Relaxed structures from a DFT study of Al substituting for Si at the coincidence interface of tetragonal WSi2(110) with Ti-terminated TiN(111)

They can include metastable forms and reference structures, such as a clean host or a free molecule. Learned potentials proposed many of the starting structures, and made any amorphous part.

A slab (AlN27Si47Ti36W24, net moment 4.2 μB), relaxed in r2SCAN with the first 30 atoms held:
135
Lattice="9.0291 0 0 4.4596 7.8509 0 0 0 33.88" pbc="T T F"
N 1.391 0.818 12.52
N 4.408 0.818 12.522
N 7.414 0.821 12.527
N 2.881 3.44 12.522
N 5.901 3.442 12.517
N 8.901 3.417 12.461
N 4.369 6.053 12.527
N 7.361 6.063 12.461
N 10.404 6.063 12.454
Ti 8.886 5.18 13.422
Ti 10.402 2.576 13.632
Ti 7.371 7.783 13.632
Ti 4.413 2.576 13.725
Ti 7.414 2.59 13.675
Ti 5.907 5.179 13.675
Ti 11.871 5.183 13.668
Ti 10.363 7.774 13.668
Ti 13.374 7.792 13.751
Si 8.937 2.497 15.885
Si 11.16 3.834 15.91
Si 6.61 3.855 15.916
Si 6.579 6.549 15.885
Si 11.193 6.523 15.89
Si 8.839 7.822 15.91
W 6.65 1.259 16.034
W 4.373 5.172 16.034
W 8.887 5.18 15.976
W 2.151 1.26 16.056
Si 4.372 2.553 16.194
Si 13.402 7.808 16.215
Al 4.426 0.838 4.444
Ti 4.4 2.547 6.517
Ti 7.391 2.559 6.479
Ti 10.434 2.561 6.481
Ti 5.882 5.183 6.499
Ti 8.895 5.199 6.482
Ti 11.908 5.182 6.499
Ti 7.393 7.818 6.513
Ti 10.363 7.818 6.515
Ti 13.39 7.803 6.497
N 2.892 1.7 7.625
N 5.915 1.7 7.628
N 8.917 1.698 7.593
N 4.385 4.319 7.608
N 7.398 4.308 7.59
N 10.402 4.309 7.59
N 5.863 6.927 7.603
N 8.882 6.923 7.619
N 11.9 6.927 7.605
Ti 1.394 0.82 8.82
Ti 4.408 0.822 8.84
Ti 7.421 0.821 8.827
Ti 2.885 3.443 8.821
Ti 5.894 3.443 8.821
Ti 8.904 3.436 8.787
Ti 4.372 6.056 8.821
Ti 7.375 6.055 8.802
Ti 10.397 6.054 8.803
N 8.891 5.183 10.037
N 4.398 2.571 10.087
N 7.404 2.555 10.058
N 10.416 2.555 10.058
N 5.872 5.186 10.064
N 11.912 5.187 10.065
N 7.356 7.805 10.066
N 10.392 7.806 10.067
N 13.387 7.801 10.072
Ti 2.905 1.699 11.335
Ti 5.899 1.695 11.348
Ti 8.918 1.699 11.309
Ti 4.38 4.303 11.347
Ti 7.375 4.298 11.267
Ti 10.419 4.303 11.268
Ti 5.874 6.928 11.311
Ti 8.883 6.946 11.269
Ti 11.88 6.923 11.315
Si 5.531 0.597 18.247
Si 7.78 1.913 18.245
W 10.027 3.22 18.249
Si 3.245 4.527 18.247
Si 7.77 4.53 18.208
Si 5.5 5.832 18.247
Si 10.005 5.831 18.204
W 7.744 7.139 18.248
Si 1.034 0.61 18.314
Si 3.252 1.9 18.305
W 5.529 3.226 18.279
W 12.244 7.134 18.282
W 2.142 1.252 20.542
W 6.655 1.254 20.526
Si 4.4 2.568 20.546
Si 8.907 2.572 20.526
Si 6.639 3.871 20.542
Si 11.143 3.872 20.523
W 4.372 5.18 20.529
W 8.885 5.181 20.523
Si 6.631 6.487 20.529
Si 11.132 6.488 20.544
Si 8.863 7.787 20.524
Si 13.371 7.791 20.547
Si 1.018 0.599 22.81
Si 5.536 0.602 22.802
Si 3.269 1.909 22.818
Si 7.771 1.904 22.815
W 5.51 3.225 22.791
W 10.032 3.219 22.779
Si 3.253 4.529 22.804
Si 7.766 4.529 22.802
Si 5.493 5.832 22.811
Si 10.008 5.834 22.809
W 7.748 7.146 22.8
W 12.259 7.134 22.791
W 2.137 1.259 25.034
W 6.68 1.268 24.997
W 4.374 5.181 25.046
W 8.888 5.173 25.032
Si 4.412 2.533 25.126
Si 8.898 2.559 25.07
Si 6.629 3.865 25.101
Si 11.158 3.875 25.069
Si 6.635 6.497 25.105
Si 11.118 6.521 25.125
Si 8.882 7.805 25.129
Si 13.371 7.791 25.102
W 5.495 3.217 27.248
W 10.01 3.206 27.176
W 12.248 7.126 27.248
W 7.757 7.15 27.237
Si 3.228 4.514 27.35
Si 5.473 5.821 27.344
Si 1.031 0.643 27.353
Si 3.196 1.923 27.385
Si 7.728 1.879 27.352
Si 7.806 4.517 27.353
Si 9.988 5.766 27.384
